Relaxed structures from a DFT study of TaN (P-6m2); WC-type structure, under a constant hydrostatic tension of 2 GPa, in tension along [0001]

They can include metastable forms, forms that only their symmetry keeps from distorting, and reference structures, such as a clean host or a free molecule. Many lattices were held, and may come from another functional.

The crystal (TaN), relaxed in r2SCAN with its tensile strain held at 1% and its other strains free, under a hydrostatic tension of 2 GPa:
{"group": "P-6m2", "cell": {"a": 2.937, "c": 2.918}, "sites": [["N", "1d", "1/3", "2/3", 0.5], ["Ta", "1a", 0, 0, 0]]}

The crystal (TaN), relaxed in r2SCAN with its tensile strain held at 2.5% and its other strains free, under a hydrostatic tension of 2 GPa:
{"group": "P-6m2", "cell": {"a": 2.93, "c": 2.962}, "sites": [["N", "1d", "1/3", "2/3", 0.5], ["Ta", "1a", 0, 0, 0]]}

The crystal (TaN), relaxed in r2SCAN with its tensile strain held at 5% and its other strains free, under a hydrostatic tension of 2 GPa:
{"group": "P-6m2", "cell": {"a": 2.92, "c": 3.034}, "sites": [["N", "1d", "1/3", "2/3", 0.5], ["Ta", "1a", 0, 0, 0]]}

The crystal (TaN), relaxed in r2SCAN with its tensile strain held at 7.5% and its other strains free, under a hydrostatic tension of 2 GPa:
{"group": "P-6m2", "cell": {"a": 2.912, "c": 3.106}, "sites": [["N", "1d", "1/3", "2/3", 0.5], ["Ta", "1a", 0, 0, 0]]}

The crystal (TaN), relaxed in r2SCAN with its tensile strain held at 10% and its other strains free, under a hydrostatic tension of 2 GPa:
{"group": "P-6m2", "cell": {"a": 2.906, "c": 3.178}, "sites": [["N", "1d", "1/3", "2/3", 0.5], ["Ta", "1a", 0, 0, 0]]}

The crystal (TaN), relaxed in r2SCAN with its tensile strain held at 12.5% and its other strains free, under a hydrostatic tension of 2 GPa:
{"group": "P-6m2", "cell": {"a": 2.9, "c": 3.25}, "sites": [["N", "1d", "1/3", "2/3", 0.5], ["Ta", "1a", 0, 0, 0]]}

The crystal (TaN), relaxed in r2SCAN with its tensile strain held at 15% and its other strains free, under a hydrostatic tension of 2 GPa:
{"group": "P-6m2", "cell": {"a": 2.897, "c": 3.323}, "sites": [["N", "1d", "1/3", "2/3", 0.5], ["Ta", "1a", 0, 0, 0]]}

The crystal (TaN), relaxed in r2SCAN with its tensile strain held at 17.5% and its other strains free, under a hydrostatic tension of 2 GPa:
{"group": "P-6m2", "cell": {"a": 2.894, "c": 3.395}, "sites": [["N", "1d", "1/3", "2/3", 0.5], ["Ta", "1a", 0, 0, 0]]}

The crystal (TaN), relaxed in r2SCAN with its tensile strain held at 20% and its other strains free, under a hydrostatic tension of 2 GPa:
{"group": "P-6m2", "cell": {"a": 2.893, "c": 3.467}, "sites": [["N", "1d", "1/3", "2/3", 0.5], ["Ta", "1a", 0, 0, 0]]}

The crystal (TaN), relaxed in r2SCAN with its tensile strain held at 22.5% and its other strains free, under a hydrostatic tension of 2 GPa:
{"group": "P-6m2", "cell": {"a": 2.891, "c": 3.539}, "sites": [["N", "1d", "1/3", "2/3", 0.5], ["Ta", "1a", 0, 0, 0]]}

The crystal (TaN), relaxed in r2SCAN with its tensile strain held at 25% and its other strains free, under a hydrostatic tension of 2 GPa:
{"group": "P-6m2", "cell": {"a": 2.891, "c": 3.612}, "sites": [["N", "1d", "1/3", "2/3", 0.5], ["Ta", "1a", 0, 0, 0]]}

The crystal (TaN), relaxed in r2SCAN with its tensile strain held at 27.5% and its other strains free, under a hydrostatic tension of 2 GPa:
{"group": "P-6m2", "cell": {"a": 2.892, "c": 3.684}, "sites": [["N", "1d", "1/3", "2/3", 0.5], ["Ta", "1a", 0, 0, 0]]}

The crystal (TaN), relaxed in r2SCAN with its tensile strain held at 30% and its other strains free, under a hydrostatic tension of 2 GPa:
{"group": "P-6m2", "cell": {"a": 2.894, "c": 3.756}, "sites": [["N", "1d", "1/3", "2/3", 0.5], ["Ta", "1a", 0, 0, 0]]}

The crystal (TaN), relaxed in r2SCAN with its tensile strain held at 35% and its other strains free, under a hydrostatic tension of 2 GPa:
{"group": "P-6m2", "cell": {"a": 2.893, "c": 3.901}, "sites": [["N", "1d", "1/3", "2/3", 0.5], ["Ta", "1a", 0, 0, 0]]}

The crystal (TaN), relaxed in r2SCAN with its tensile strain held at 37.5% and its other strains free, under a hydrostatic tension of 2 GPa:
{"group": "P-6m2", "cell": {"a": 2.888, "c": 3.973}, "sites": [["N", "1d", "1/3", "2/3", 0.5], ["Ta", "1a", 0, 0, 0]]}

The crystal (TaN), relaxed in r2SCAN with its tensile strain held at 32.5% and its other strains free, under a hydrostatic tension of 2 GPa:
{"group": "P-6m2", "cell": {"a": 2.893, "c": 3.828}, "sites": [["N", "1d", "1/3", "2/3", 0.5], ["Ta", "1a", 0, 0, 0]]}

The crystal (TaN), relaxed in PBEsol with its tensile strain held at 1% and its other strains free, under a hydrostatic tension of 2 GPa:
{"group": "P-6m2", "cell": {"a": 2.926, "c": 2.905}, "sites": [["N", "1d", "1/3", "2/3", 0.5], ["Ta", "1a", 0, 0, 0]]}

The crystal (TaN), relaxed in PBEsol with its tensile strain held at 2.5% and its other strains free, under a hydrostatic tension of 2 GPa:
{"group": "P-6m2", "cell": {"a": 2.918, "c": 2.949}, "sites": [["N", "1d", "1/3", "2/3", 0.5], ["Ta", "1a", 0, 0, 0]]}

The crystal (TaN), relaxed in PBEsol with its tensile strain held at 5% and its other strains free, under a hydrostatic tension of 2 GPa:
{"group": "P-6m2", "cell": {"a": 2.908, "c": 3.02}, "sites": [["N", "1d", "1/3", "2/3", 0.5], ["Ta", "1a", 0, 0, 0]]}

The crystal (TaN), relaxed in PBEsol with its tensile strain held at 7.5% and its other strains free, under a hydrostatic tension of 2 GPa:
{"group": "P-6m2", "cell": {"a": 2.898, "c": 3.092}, "sites": [["N", "1d", "1/3", "2/3", 0.5], ["Ta", "1a", 0, 0, 0]]}

The crystal (TaN), relaxed in PBEsol with its tensile strain held at 10% and its other strains free, under a hydrostatic tension of 2 GPa:
{"group": "P-6m2", "cell": {"a": 2.891, "c": 3.164}, "sites": [["N", "1d", "1/3", "2/3", 0.5], ["Ta", "1a", 0, 0, 0]]}

The crystal (TaN), relaxed in PBEsol with its tensile strain held at 12.5% and its other strains free, under a hydrostatic tension of 2 GPa:
{"group": "P-6m2", "cell": {"a": 2.885, "c": 3.236}, "sites": [["N", "1d", "1/3", "2/3", 0.5], ["Ta", "1a", 0, 0, 0]]}

The crystal (TaN), relaxed in PBEsol with its tensile strain held at 15% and its other strains free, under a hydrostatic tension of 2 GPa:
{"group": "P-6m2", "cell": {"a": 2.88, "c": 3.308}, "sites": [["N", "1d", "1/3", "2/3", 0.5], ["Ta", "1a", 0, 0, 0]]}

The crystal (TaN), relaxed in PBEsol with its tensile strain held at 17.5% and its other strains free, under a hydrostatic tension of 2 GPa:
{"group": "P-6m2", "cell": {"a": 2.876, "c": 3.38}, "sites": [["N", "1d", "1/3", "2/3", 0.5], ["Ta", "1a", 0, 0, 0]]}

The crystal (TaN), relaxed in PBEsol with its tensile strain held at 20% and its other strains free, under a hydrostatic tension of 2 GPa:
{"group": "P-6m2", "cell": {"a": 2.874, "c": 3.452}, "sites": [["N", "1d", "1/3", "2/3", 0.5], ["Ta", "1a", 0, 0, 0]]}

The crystal (TaN), relaxed in PBEsol with its tensile strain held at 22.5% and its other strains free, under a hydrostatic tension of 2 GPa:
{"group": "P-6m2", "cell": {"a": 2.871, "c": 3.524}, "sites": [["N", "1d", "1/3", "2/3", 0.5], ["Ta", "1a", 0, 0, 0]]}

The crystal (TaN), relaxed in PBEsol with its tensile strain held at 25% and its other strains free, under a hydrostatic tension of 2 GPa:
{"group": "P-6m2", "cell": {"a": 2.871, "c": 3.596}, "sites": [["N", "1d", "1/3", "2/3", 0.5], ["Ta", "1a", 0, 0, 0]]}

The crystal (TaN), relaxed in PBEsol with its tensile strain held at 27.5% and its other strains free, under a hydrostatic tension of 2 GPa:
{"group": "P-6m2", "cell": {"a": 2.871, "c": 3.668}, "sites": [["N", "1d", "1/3", "2/3", 0.5], ["Ta", "1a", 0, 0, 0]]}

The crystal (TaN), relaxed in PBEsol with its tensile strain held at 30% and its other strains free, under a hydrostatic tension of 2 GPa:
{"group": "P-6m2", "cell": {"a": 2.872, "c": 3.74}, "sites": [["N", "1d", "1/3", "2/3", 0.5], ["Ta", "1a", 0, 0, 0]]}

The crystal (TaN), relaxed in PBEsol with its tensile strain held at 35% and its other strains free, under a hydrostatic tension of 2 GPa:
{"group": "P-6m2", "cell": {"a": 2.869, "c": 3.883}, "sites": [["N", "1d", "1/3", "2/3", 0.5], ["Ta", "1a", 0, 0, 0]]}

The crystal (TaN), relaxed in PBEsol with its tensile strain held at 37.5% and its other strains free, under a hydrostatic tension of 2 GPa:
{"group": "P-6m2", "cell": {"a": 2.862, "c": 3.955}, "sites": [["N", "1d", "1/3", "2/3", 0.5], ["Ta", "1a", 0, 0, 0]]}

The crystal (TaN), relaxed in PBEsol with its tensile strain held at 32.5% and its other strains free, under a hydrostatic tension of 2 GPa:
{"group": "P-6m2", "cell": {"a": 2.87, "c": 3.812}, "sites": [["N", "1d", "1/3", "2/3", 0.5], ["Ta", "1a", 0, 0, 0]]}

The crystal (TaN), relaxed in RPBE with its tensile strain held at 1% and its other strains free, under a hydrostatic tension of 2 GPa:
{"group": "P-6m2", "cell": {"a": 2.966, "c": 2.947}, "sites": [["N", "1d", "1/3", "2/3", 0.5], ["Ta", "1a", 0, 0, 0]]}

The crystal (TaN), relaxed in RPBE with its tensile strain held at 2.5% and its other strains free, under a hydrostatic tension of 2 GPa:
{"group": "P-6m2", "cell": {"a": 2.959, "c": 2.991}, "sites": [["N", "1d", "1/3", "2/3", 0.5], ["Ta", "1a", 0, 0, 0]]}

The crystal (TaN), relaxed in RPBE with its tensile strain held at 5% and its other strains free, under a hydrostatic tension of 2 GPa:
{"group": "P-6m2", "cell": {"a": 2.949, "c": 3.064}, "sites": [["N", "1d", "1/3", "2/3", 0.5], ["Ta", "1a", 0, 0, 0]]}

The crystal (TaN), relaxed in RPBE with its tensile strain held at 7.5% and its other strains free, under a hydrostatic tension of 2 GPa:
{"group": "P-6m2", "cell": {"a": 2.942, "c": 3.137}, "sites": [["N", "1d", "1/3", "2/3", 0.5], ["Ta", "1a", 0, 0, 0]]}

The crystal (TaN), relaxed in RPBE with its tensile strain held at 10% and its other strains free, under a hydrostatic tension of 2 GPa:
{"group": "P-6m2", "cell": {"a": 2.935, "c": 3.21}, "sites": [["N", "1d", "1/3", "2/3", 0.5], ["Ta", "1a", 0, 0, 0]]}

The crystal (TaN), relaxed in RPBE with its tensile strain held at 12.5% and its other strains free, under a hydrostatic tension of 2 GPa:
{"group": "P-6m2", "cell": {"a": 2.931, "c": 3.283}, "sites": [["N", "1d", "1/3", "2/3", 0.5], ["Ta", "1a", 0, 0, 0]]}

The crystal (TaN), relaxed in RPBE with its tensile strain held at 15% and its other strains free, under a hydrostatic tension of 2 GPa:
{"group": "P-6m2", "cell": {"a": 2.927, "c": 3.356}, "sites": [["N", "1d", "1/3", "2/3", 0.5], ["Ta", "1a", 0, 0, 0]]}

The crystal (TaN), relaxed in RPBE with its tensile strain held at 17.5% and its other strains free, under a hydrostatic tension of 2 GPa:
{"group": "P-6m2", "cell": {"a": 2.925, "c": 3.429}, "sites": [["N", "1d", "1/3", "2/3", 0.5], ["Ta", "1a", 0, 0, 0]]}

The crystal (TaN), relaxed in RPBE with its tensile strain held at 20% and its other strains free, under a hydrostatic tension of 2 GPa:
{"group": "P-6m2", "cell": {"a": 2.922, "c": 3.502}, "sites": [["N", "1d", "1/3", "2/3", 0.5], ["Ta", "1a", 0, 0, 0]]}

The crystal (TaN), relaxed in RPBE with its tensile strain held at 22.5% and its other strains free, under a hydrostatic tension of 2 GPa:
{"group": "P-6m2", "cell": {"a": 2.922, "c": 3.575}, "sites": [["N", "1d", "1/3", "2/3", 0.5], ["Ta", "1a", 0, 0, 0]]}

The crystal (TaN), relaxed in RPBE with its tensile strain held at 25% and its other strains free, under a hydrostatic tension of 2 GPa:
{"group": "P-6m2", "cell": {"a": 2.924, "c": 3.648}, "sites": [["N", "1d", "1/3", "2/3", 0.5], ["Ta", "1a", 0, 0, 0]]}

The crystal (TaN), relaxed in RPBE with its tensile strain held at 27.5% and its other strains free, under a hydrostatic tension of 2 GPa:
{"group": "P-6m2", "cell": {"a": 2.925, "c": 3.721}, "sites": [["N", "1d", "1/3", "2/3", 0.5], ["Ta", "1a", 0, 0, 0]]}

The crystal (TaN), relaxed in RPBE with its tensile strain held at 32.5% and its other strains free, under a hydrostatic tension of 2 GPa:
{"group": "P-6m2", "cell": {"a": 2.928, "c": 3.867}, "sites": [["N", "1d", "1/3", "2/3", 0.5], ["Ta", "1a", 0, 0, 0]]}

The crystal (TaN), relaxed in RPBE with its tensile strain held at 35% and its other strains free, under a hydrostatic tension of 2 GPa:
{"group": "P-6m2", "cell": {"a": 2.927, "c": 3.94}, "sites": [["N", "1d", "1/3", "2/3", 0.5], ["Ta", "1a", 0, 0, 0]]}

The crystal (TaN), relaxed in RPBE with its tensile strain held at 37.5% and its other strains free, under a hydrostatic tension of 2 GPa:
{"group": "P-6m2", "cell": {"a": 2.922, "c": 4.012}, "sites": [["N", "1d", "1/3", "2/3", 0.5], ["Ta", "1a", 0, 0, 0]]}

The crystal (TaN), relaxed in RPBE with its tensile strain held at 30% and its other strains free, under a hydrostatic tension of 2 GPa:
{"group": "P-6m2", "cell": {"a": 2.927, "c": 3.794}, "sites": [["N", "1d", "1/3", "2/3", 0.5], ["Ta", "1a", 0, 0, 0]]}
